Relaxed structures from a DFT study of Ir(CH2CHCH2)2(CH2CCH2) adsorbed on Ir(111)

They can include metastable forms and reference structures, such as a clean host or a free molecule. Learned potentials proposed many of the starting structures, and made any amorphous part.

A slab (C9H14Ir151), relaxed in rev-vdW-DF2 with the first 100 atoms held:
174
Lattice="13.643 0 0 -6.8215 11.8152 0 0 0 30" pbc="T T F"
Ir 1.364 0.788 6
Ir 4.093 0.788 6
Ir 6.821 0.788 6
Ir 9.55 0.788 6
Ir 12.279 0.788 6
Ir 0 3.151 6
Ir 2.729 3.151 6
Ir 5.457 3.151 6
Ir 8.186 3.151 6
Ir 10.914 3.151 6
Ir -1.364 5.514 6
Ir 1.364 5.514 6
Ir 4.093 5.514 6
Ir 6.822 5.514 6
Ir 9.55 5.514 6
Ir -2.729 7.877 6
Ir 0 7.877 6
Ir 2.729 7.877 6
Ir 5.457 7.877 6
Ir 8.186 7.877 6
Ir -4.093 10.24 6
Ir -1.364 10.24 6
Ir 1.364 10.24 6
Ir 4.093 10.24 6
Ir 6.822 10.24 6
Ir 0 0 8.228
Ir 2.729 0 8.228
Ir 5.457 0 8.228
Ir 8.186 0 8.228
Ir 10.914 0 8.228
Ir -1.364 2.363 8.228
Ir 1.364 2.363 8.228
Ir 4.093 2.363 8.228
Ir 6.822 2.363 8.228
Ir 9.55 2.363 8.228
Ir -2.729 4.726 8.228
Ir 0 4.726 8.228
Ir 2.729 4.726 8.228
Ir 5.457 4.726 8.228
Ir 8.186 4.726 8.228
Ir -4.093 7.089 8.228
Ir -1.364 7.089 8.228
Ir 1.364 7.089 8.228
Ir 4.093 7.089 8.228
Ir 6.821 7.089 8.228
Ir -5.457 9.452 8.228
Ir -2.729 9.452 8.228
Ir 0 9.452 8.228
Ir 2.729 9.452 8.228
Ir 5.457 9.452 8.228
Ir 0 1.575 10.456
Ir 2.729 1.575 10.456
Ir 5.457 1.575 10.456
Ir 8.186 1.575 10.456
Ir 10.914 1.575 10.456
Ir -1.364 3.938 10.456
Ir 1.364 3.938 10.456
Ir 4.093 3.938 10.456
Ir 6.822 3.938 10.456
Ir 9.55 3.938 10.456
Ir -2.729 6.301 10.456
Ir 0 6.301 10.456
Ir 2.729 6.301 10.456
Ir 5.457 6.301 10.456
Ir 8.186 6.301 10.456
Ir -4.093 8.665 10.456
Ir -1.364 8.665 10.456
Ir 1.364 8.665 10.456
Ir 4.093 8.665 10.456
Ir 6.821 8.665 10.456
Ir -5.457 11.027 10.456
Ir -2.729 11.027 10.456
Ir 0 11.027 10.456
Ir 2.729 11.027 10.456
Ir 5.457 11.027 10.456
Ir 1.364 0.788 12.684
Ir 4.093 0.788 12.684
Ir 6.821 0.788 12.684
Ir 9.55 0.788 12.684
Ir 12.279 0.788 12.684
Ir 0 3.151 12.684
Ir 2.729 3.151 12.684
Ir 5.457 3.151 12.684
Ir 8.186 3.151 12.684
Ir 10.914 3.151 12.684
Ir -1.364 5.514 12.684
Ir 1.364 5.514 12.684
Ir 4.093 5.514 12.684
Ir 6.822 5.514 12.684
Ir 9.55 5.514 12.684
Ir -2.729 7.877 12.684
Ir 0 7.877 12.684
Ir 2.729 7.877 12.684
Ir 5.457 7.877 12.684
Ir 8.186 7.877 12.684
Ir -4.093 10.24 12.684
Ir -1.364 10.24 12.684
Ir 1.364 10.24 12.684
Ir 4.093 10.24 12.684
Ir 6.822 10.24 12.684
Ir 1.365 2.355 14.896
Ir 4.091 2.355 14.896
Ir 6.822 2.358 14.896
Ir 9.554 2.362 14.899
Ir 12.275 2.358 14.899
Ir -2.727 4.745 14.914
Ir -0.005 4.728 14.891
Ir 2.726 4.726 14.901
Ir 5.458 4.724 14.895
Ir 8.192 4.729 14.897
Ir -4.08 7.088 14.922
Ir -1.373 7.106 14.945
Ir 1.359 7.101 14.911
Ir 4.09 7.091 14.894
Ir 6.828 7.092 14.901
Ir 2.712 9.446 14.92
Ir -5.458 9.463 14.92
Ir -2.729 9.454 14.904
Ir 0.009 9.459 14.915
Ir 5.458 9.451 14.901
Ir -6.81 11.803 14.917
Ir -4.109 11.803 14.911
Ir -1.366 11.804 14.916
Ir 1.355 11.806 14.918
Ir 4.089 11.811 14.899
Ir -0.006 1.585 17.075
Ir 2.728 1.584 17.08
Ir 5.445 1.607 17.075
Ir 8.194 1.598 17.08
Ir 10.912 1.571 17.086
Ir -1.357 3.916 17.077
Ir 1.363 3.929 17.084
Ir 4.09 3.945 17.083
Ir 6.821 3.941 17.082
Ir 9.537 3.928 17.078
Ir 0.017 6.253 17.058
Ir 2.741 6.29 17.083
Ir 5.454 6.295 17.083
Ir 8.173 6.291 17.081
Ir -4.129 8.658 17.097
Ir -1.371 8.672 17.13
Ir 4.092 8.659 17.085
Ir 6.802 8.65 17.079
Ir 2.753 11.035 17.081
Ir 5.442 11.024 17.078
Ir -2.745 11.07 17.117
Ir 0.024 11.081 17.146
Ir -2.728 6.278 17.218
Ir 1.369 8.623 17.202
Ir -5.465 11.024 17.237
C -0.535 9.541 19.043
C 0.598 8.607 19.235
Ir -2.717 9.387 19.221
C -0.166 10.947 19.254
C -2.61 6.255 19.356
C -5.523 10.989 19.389
H 0.322 7.582 19.513
H 1.285 0.246 19.641
H 10.489 5.338 19.638
H -1.549 6.128 19.618
H 7.134 10.56 19.615
H -0.931 11.655 19.576
H 0.789 11.095 19.777
H 1.409 8.988 19.877
C -3.202 7.421 20.062
H 3.756 0.117 20.174
H 9.349 7.395 20.156
C -4.47 10.284 20.193
C -3.268 10.941 20.598
H -4.874 9.509 20.859
C -2.462 8.201 21.001
H -1.418 7.941 21.196
H -2.849 10.777 21.593
H -2.985 8.635 21.859

A slab (C9H14Ir151), relaxed in rev-vdW-DF2 with the first 100 atoms held:
174
Lattice="13.643 0 0 -6.8215 11.8152 0 0 0 30" pbc="T T F"
Ir 1.364 0.788 6
Ir 4.093 0.788 6
Ir 6.821 0.788 6
Ir 9.55 0.788 6
Ir 12.279 0.788 6
Ir 0 3.151 6
Ir 2.729 3.151 6
Ir 5.457 3.151 6
Ir 8.186 3.151 6
Ir 10.914 3.151 6
Ir -1.364 5.514 6
Ir 1.364 5.514 6
Ir 4.093 5.514 6
Ir 6.822 5.514 6
Ir 9.55 5.514 6
Ir -2.729 7.877 6
Ir 0 7.877 6
Ir 2.729 7.877 6
Ir 5.457 7.877 6
Ir 8.186 7.877 6
Ir -4.093 10.24 6
Ir -1.364 10.24 6
Ir 1.364 10.24 6
Ir 4.093 10.24 6
Ir 6.822 10.24 6
Ir 0 0 8.228
Ir 2.729 0 8.228
Ir 5.457 0 8.228
Ir 8.186 0 8.228
Ir 10.914 0 8.228
Ir -1.364 2.363 8.228
Ir 1.364 2.363 8.228
Ir 4.093 2.363 8.228
Ir 6.822 2.363 8.228
Ir 9.55 2.363 8.228
Ir -2.729 4.726 8.228
Ir 0 4.726 8.228
Ir 2.729 4.726 8.228
Ir 5.457 4.726 8.228
Ir 8.186 4.726 8.228
Ir -4.093 7.089 8.228
Ir -1.364 7.089 8.228
Ir 1.364 7.089 8.228
Ir 4.093 7.089 8.228
Ir 6.821 7.089 8.228
Ir -5.457 9.452 8.228
Ir -2.729 9.452 8.228
Ir 0 9.452 8.228
Ir 2.729 9.452 8.228
Ir 5.457 9.452 8.228
Ir 0 1.575 10.456
Ir 2.729 1.575 10.456
Ir 5.457 1.575 10.456
Ir 8.186 1.575 10.456
Ir 10.914 1.575 10.456
Ir -1.364 3.938 10.456
Ir 1.364 3.938 10.456
Ir 4.093 3.938 10.456
Ir 6.822 3.938 10.456
Ir 9.55 3.938 10.456
Ir -2.729 6.301 10.456
Ir 0 6.301 10.456
Ir 2.729 6.301 10.456
Ir 5.457 6.301 10.456
Ir 8.186 6.301 10.456
Ir -4.093 8.665 10.456
Ir -1.364 8.665 10.456
Ir 1.364 8.665 10.456
Ir 4.093 8.665 10.456
Ir 6.821 8.665 10.456
Ir -5.457 11.027 10.456
Ir -2.729 11.027 10.456
Ir 0 11.027 10.456
Ir 2.729 11.027 10.456
Ir 5.457 11.027 10.456
Ir 1.364 0.788 12.684
Ir 4.093 0.788 12.684
Ir 6.821 0.788 12.684
Ir 9.55 0.788 12.684
Ir 12.279 0.788 12.684
Ir 0 3.151 12.684
Ir 2.729 3.151 12.684
Ir 5.457 3.151 12.684
Ir 8.186 3.151 12.684
Ir 10.914 3.151 12.684
Ir -1.364 5.514 12.684
Ir 1.364 5.514 12.684
Ir 4.093 5.514 12.684
Ir 6.822 5.514 12.684
Ir 9.55 5.514 12.684
Ir -2.729 7.877 12.684
Ir 0 7.877 12.684
Ir 2.729 7.877 12.684
Ir 5.457 7.877 12.684
Ir 8.186 7.877 12.684
Ir -4.093 10.24 12.684
Ir -1.364 10.24 12.684
Ir 1.364 10.24 12.684
Ir 4.093 10.24 12.684
Ir 6.822 10.24 12.684
Ir 5.45 0.013 14.919
Ir 8.181 0.003 14.9
Ir 10.919 0 14.911
Ir -1.363 2.379 14.909
Ir 1.356 2.37 14.907
Ir 4.097 2.361 14.914
Ir 6.81 2.351 14.912
Ir 9.553 2.359 14.906
Ir -2.714 4.715 14.923
Ir 0.006 4.71 14.927
Ir 2.711 4.717 14.91
Ir 5.457 4.718 14.885
Ir 8.194 4.72 14.899
Ir -4.091 7.085 14.907
Ir -1.366 7.082 14.9
Ir 1.363 7.084 14.893
Ir 4.095 7.085 14.897
Ir 6.826 7.089 14.897
Ir -5.457 9.478 14.916
Ir -2.734 9.453 14.897
Ir -0.004 9.453 14.897
Ir 2.733 9.454 14.89
Ir 5.465 9.464 14.904
Ir -4.107 11.808 14.907
Ir 6.819 11.809 14.921
Ir 2.771 1.556 17.023
Ir -0.043 1.533 17.084
Ir 8.18 1.565 17.089
Ir 10.895 1.569 17.075
Ir 6.832 3.945 17.079
Ir 9.546 3.93 17.087
Ir 4.119 3.966 17.05
Ir -2.733 6.303 17.088
Ir -0.012 6.337 17.067
Ir 2.744 6.33 17.068
Ir 5.464 6.3 17.081
Ir 8.187 6.289 17.083
Ir 4.077 8.65 17.069
Ir 6.824 8.622 17.057
Ir -4.083 8.653 17.087
Ir -1.367 8.661 17.085
Ir 1.358 8.678 17.081
Ir -2.74 10.99 17.077
Ir -0.007 11.029 17.087
Ir 2.704 11.019 17.077
Ir 5.424 1.592 17.241
Ir -1.355 3.916 17.232
Ir 5.434 10.996 17.162
Ir 1.384 3.99 17.323
Ir -5.494 11.02 17.346
Ir 1.573 1.6 19.188
C 5.813 10.819 19.235
C 4.973 1.869 19.348
C 0.702 3.464 19.307
C -0.788 3.613 19.305
C 1.518 4.631 19.413
C 7.298 10.71 19.388
H 5.079 2.941 19.568
H 1.027 5.591 19.621
H 7.643 9.682 19.582
H 5.279 9.929 19.598
H -1.331 2.73 19.663
H 5.405 11.726 19.704
H 5.845 1.329 19.758
H 2.55 4.577 19.761
H -1.107 4.512 19.86
C 3.761 1.309 19.998
H 3.772 0.217 20.089
C -5.71 11.711 20.28
H -4.828 11.317 20.809
C 2.9 2.04 20.86
H 0.401 0.333 21.012
H 3.103 3.103 21.009
H 2.489 1.538 21.742

A slab (C9H14Ir151), relaxed in rev-vdW-DF2 with the first 100 atoms held:
174
Lattice="13.643 0 0 -6.8215 11.8152 0 0 0 30" pbc="T T F"
Ir 1.364 0.788 6
Ir 4.093 0.788 6
Ir 6.821 0.788 6
Ir 9.55 0.788 6
Ir 12.279 0.788 6
Ir 0 3.151 6
Ir 2.729 3.151 6
Ir 5.457 3.151 6
Ir 8.186 3.151 6
Ir 10.914 3.151 6
Ir -1.364 5.514 6
Ir 1.364 5.514 6
Ir 4.093 5.514 6
Ir 6.822 5.514 6
Ir 9.55 5.514 6
Ir -2.729 7.877 6
Ir 0 7.877 6
Ir 2.729 7.877 6
Ir 5.457 7.877 6
Ir 8.186 7.877 6
Ir -4.093 10.24 6
Ir -1.364 10.24 6
Ir 1.364 10.24 6
Ir 4.093 10.24 6
Ir 6.822 10.24 6
Ir 0 0 8.228
Ir 2.729 0 8.228
Ir 5.457 0 8.228
Ir 8.186 0 8.228
Ir 10.914 0 8.228
Ir -1.364 2.363 8.228
Ir 1.364 2.363 8.228
Ir 4.093 2.363 8.228
Ir 6.822 2.363 8.228
Ir 9.55 2.363 8.228
Ir -2.729 4.726 8.228
Ir 0 4.726 8.228
Ir 2.729 4.726 8.228
Ir 5.457 4.726 8.228
Ir 8.186 4.726 8.228
Ir -4.093 7.089 8.228
Ir -1.364 7.089 8.228
Ir 1.364 7.089 8.228
Ir 4.093 7.089 8.228
Ir 6.821 7.089 8.228
Ir -5.457 9.452 8.228
Ir -2.729 9.452 8.228
Ir 0 9.452 8.228
Ir 2.729 9.452 8.228
Ir 5.457 9.452 8.228
Ir 0 1.575 10.456
Ir 2.729 1.575 10.456
Ir 5.457 1.575 10.456
Ir 8.186 1.575 10.456
Ir 10.914 1.575 10.456
Ir -1.364 3.938 10.456
Ir 1.364 3.938 10.456
Ir 4.093 3.938 10.456
Ir 6.822 3.938 10.456
Ir 9.55 3.938 10.456
Ir -2.729 6.301 10.456
Ir 0 6.301 10.456
Ir 2.729 6.301 10.456
Ir 5.457 6.301 10.456
Ir 8.186 6.301 10.456
Ir -4.093 8.665 10.456
Ir -1.364 8.665 10.456
Ir 1.364 8.665 10.456
Ir 4.093 8.665 10.456
Ir 6.821 8.665 10.456
Ir -5.457 11.027 10.456
Ir -2.729 11.027 10.456
Ir 0 11.027 10.456
Ir 2.729 11.027 10.456
Ir 5.457 11.027 10.456
Ir 1.364 0.788 12.684
Ir 4.093 0.788 12.684
Ir 6.821 0.788 12.684
Ir 9.55 0.788 12.684
Ir 12.279 0.788 12.684
Ir 0 3.151 12.684
Ir 2.729 3.151 12.684
Ir 5.457 3.151 12.684
Ir 8.186 3.151 12.684
Ir 10.914 3.151 12.684
Ir -1.364 5.514 12.684
Ir 1.364 5.514 12.684
Ir 4.093 5.514 12.684
Ir 6.822 5.514 12.684
Ir 9.55 5.514 12.684
Ir -2.729 7.877 12.684
Ir 0 7.877 12.684
Ir 2.729 7.877 12.684
Ir 5.457 7.877 12.684
Ir 8.186 7.877 12.684
Ir -4.093 10.24 12.684
Ir -1.364 10.24 12.684
Ir 1.364 10.24 12.684
Ir 4.093 10.24 12.684
Ir 6.822 10.24 12.684
Ir 0.006 0.002 14.897
Ir 10.918 0.001 14.898
Ir -1.36 2.37 14.9
Ir 1.368 2.371 14.913
Ir 4.093 2.366 14.898
Ir 6.825 2.361 14.898
Ir 9.557 2.362 14.896
Ir -2.717 4.725 14.92
Ir -0.002 4.725 14.913
Ir 2.723 4.733 14.934
Ir 5.454 4.727 14.899
Ir 8.194 4.725 14.897
Ir -4.077 7.082 14.919
Ir -1.366 7.09 14.928
Ir 1.355 7.072 14.948
Ir 4.076 7.079 14.916
Ir 6.823 7.089 14.897
Ir -5.447 9.448 14.894
Ir -2.713 9.44 14.915
Ir -0.006 9.438 14.912
Ir 2.73 9.447 14.892
Ir 5.463 9.448 14.894
Ir -4.088 11.812 14.902
Ir -1.361 11.808 14.898
Ir 1.366 11.81 14.901
Ir -0.004 1.543 17.064
Ir 2.746 1.568 17.077
Ir 5.459 1.575 17.084
Ir 8.186 1.569 17.084
Ir 10.913 1.574 17.086
Ir 1.367 3.925 17.137
Ir 4.113 3.924 17.081
Ir 6.823 3.936 17.085
Ir 9.532 3.908 17.078
Ir -2.778 6.294 17.134
Ir 0.005 6.282 17.148
Ir 5.478 6.297 17.074
Ir 8.167 6.3 17.076
Ir -4.113 8.687 17.073
Ir 1.402 8.708 17.062
Ir 4.114 8.687 17.071
Ir 6.828 8.667 17.084
Ir -5.455 11.025 17.085
Ir -2.726 11.031 17.087
Ir 0.005 11.045 17.088
Ir 2.738 11.033 17.085
Ir 5.461 11.024 17.082
Ir -1.361 3.908 17.157
Ir 2.755 6.316 17.206
Ir -1.338 8.688 17.184
C -1.244 6.574 19.111
C -2.669 6.257 19.246
C -0.99 8.038 19.216
C 2.86 6.479 19.333
H -0.062 2.047 19.372
Ir 0.044 4.865 19.355
H 0.03 8.329 19.489
H -2.963 5.268 19.596
H 3.921 6.3 19.569
H 2.626 7.531 19.558
H -3.283 7.058 19.681
H -1.73 8.575 19.831
H 1.646 2.396 19.989
C 0.596 2.694 19.969
C 2.018 5.572 20.155
H 11.63 3.42 20.332
H 2.507 4.643 20.466
H 0.718 7.147 20.84
C -1.253 3.987 20.879
C 0.951 6.087 20.938
C 0.05 3.435 21.03
H -1.628 4.661 21.652
H 0.685 3.723 21.87
H 0.726 5.685 21.927

A slab (C9H14Ir151), relaxed in rev-vdW-DF2 with the first 100 atoms held:
174
Lattice="13.643 0 0 -6.8215 11.8152 0 0 0 30" pbc="T T F"
Ir 1.364 0.788 6
Ir 4.093 0.788 6
Ir 6.821 0.788 6
Ir 9.55 0.788 6
Ir 12.279 0.788 6
Ir 0 3.151 6
Ir 2.729 3.151 6
Ir 5.457 3.151 6
Ir 8.186 3.151 6
Ir 10.914 3.151 6
Ir -1.364 5.514 6
Ir 1.364 5.514 6
Ir 4.093 5.514 6
Ir 6.822 5.514 6
Ir 9.55 5.514 6
Ir -2.729 7.877 6
Ir 0 7.877 6
Ir 2.729 7.877 6
Ir 5.457 7.877 6
Ir 8.186 7.877 6
Ir -4.093 10.24 6
Ir -1.364 10.24 6
Ir 1.364 10.24 6
Ir 4.093 10.24 6
Ir 6.822 10.24 6
Ir 0 0 8.228
Ir 2.729 0 8.228
Ir 5.457 0 8.228
Ir 8.186 0 8.228
Ir 10.914 0 8.228
Ir -1.364 2.363 8.228
Ir 1.364 2.363 8.228
Ir 4.093 2.363 8.228
Ir 6.822 2.363 8.228
Ir 9.55 2.363 8.228
Ir -2.729 4.726 8.228
Ir 0 4.726 8.228
Ir 2.729 4.726 8.228
Ir 5.457 4.726 8.228
Ir 8.186 4.726 8.228
Ir -4.093 7.089 8.228
Ir -1.364 7.089 8.228
Ir 1.364 7.089 8.228
Ir 4.093 7.089 8.228
Ir 6.821 7.089 8.228
Ir -5.457 9.452 8.228
Ir -2.729 9.452 8.228
Ir 0 9.452 8.228
Ir 2.729 9.452 8.228
Ir 5.457 9.452 8.228
Ir 0 1.575 10.456
Ir 2.729 1.575 10.456
Ir 5.457 1.575 10.456
Ir 8.186 1.575 10.456
Ir 10.914 1.575 10.456
Ir -1.364 3.938 10.456
Ir 1.364 3.938 10.456
Ir 4.093 3.938 10.456
Ir 6.822 3.938 10.456
Ir 9.55 3.938 10.456
Ir -2.729 6.301 10.456
Ir 0 6.301 10.456
Ir 2.729 6.301 10.456
Ir 5.457 6.301 10.456
Ir 8.186 6.301 10.456
Ir -4.093 8.665 10.456
Ir -1.364 8.665 10.456
Ir 1.364 8.665 10.456
Ir 4.093 8.665 10.456
Ir 6.821 8.665 10.456
Ir -5.457 11.027 10.456
Ir -2.729 11.027 10.456
Ir 0 11.027 10.456
Ir 2.729 11.027 10.456
Ir 5.457 11.027 10.456
Ir 1.364 0.788 12.684
Ir 4.093 0.788 12.684
Ir 6.821 0.788 12.684
Ir 9.55 0.788 12.684
Ir 12.279 0.788 12.684
Ir 0 3.151 12.684
Ir 2.729 3.151 12.684
Ir 5.457 3.151 12.684
Ir 8.186 3.151 12.684
Ir 10.914 3.151 12.684
Ir -1.364 5.514 12.684
Ir 1.364 5.514 12.684
Ir 4.093 5.514 12.684
Ir 6.822 5.514 12.684
Ir 9.55 5.514 12.684
Ir -2.729 7.877 12.684
Ir 0 7.877 12.684
Ir 2.729 7.877 12.684
Ir 5.457 7.877 12.684
Ir 8.186 7.877 12.684
Ir -4.093 10.24 12.684
Ir -1.364 10.24 12.684
Ir 1.364 10.24 12.684
Ir 4.093 10.24 12.684
Ir 6.822 10.24 12.684
Ir 2.733 0.002 14.897
Ir 5.46 0.009 14.904
Ir -1.362 2.362 14.894
Ir 1.372 2.367 14.889
Ir 4.099 2.385 14.923
Ir 6.817 2.377 14.909
Ir 9.548 2.362 14.897
Ir 0.006 4.731 14.89
Ir 2.747 4.731 14.932
Ir 5.452 4.72 14.947
Ir 8.171 4.721 14.915
Ir 10.912 4.727 14.9
Ir -1.357 7.091 14.896
Ir 1.38 7.095 14.899
Ir 4.09 7.093 14.928
Ir 6.802 7.081 14.91
Ir 9.549 7.088 14.897
Ir 2.749 9.441 14.919
Ir 5.438 9.43 14.929
Ir 8.185 9.448 14.896
Ir -2.722 9.454 14.89
Ir 0.008 9.453 14.9
Ir -6.82 11.811 14.897
Ir 1.367 11.813 14.911
Ir 4.095 11.806 14.894
Ir 2.711 1.542 17.067
Ir -0.002 1.577 17.079
Ir 5.474 1.559 17.082
Ir 8.193 1.582 17.081
Ir 10.921 1.582 17.079
Ir -1.367 3.941 17.081
Ir 1.325 3.937 17.066
Ir 9.577 3.932 17.078
Ir -2.714 6.304 17.081
Ir 0.003 6.3 17.076
Ir 2.691 6.304 17.103
Ir 8.247 6.34 17.062
Ir -4.078 8.679 17.082
Ir -1.364 8.669 17.082
Ir 1.339 8.668 17.072
Ir 6.851 8.694 17.075
Ir -5.454 11.025 17.084
Ir -2.724 11.026 17.083
Ir -0.007 11.027 17.087
Ir 2.722 11.044 17.075
Ir 5.474 11.047 17.071
Ir 4.036 3.878 17.236
Ir 6.851 3.926 17.2
Ir 5.53 6.294 17.163
Ir 4.095 8.704 17.398
C 6.202 5.978 19.052
C 6.79 4.625 19.218
C 3.7 3.538 19.341
Ir 4.066 6.653 19.331
H 2.925 2.756 19.417
C 3.896 9.485 19.42
H 3.11 10.273 19.384
H 1.612 7.925 19.482
H 4.629 3.119 19.746
H 7.797 4.678 19.66
H 6.35 8.071 19.665
H 4.847 9.97 19.682
H 6.189 3.912 19.794
C 6.165 7.041 19.991
C 3.239 4.748 20.062
H 2.153 4.891 20.054
C 2.357 7.635 20.234
C 3.533 8.42 20.396
H 6.434 6.828 21.033
C 3.994 5.406 21.082
H 1.938 7.104 21.093
H 4.97 4.997 21.354
H 4.006 8.471 21.384
H 3.471 5.895 21.909
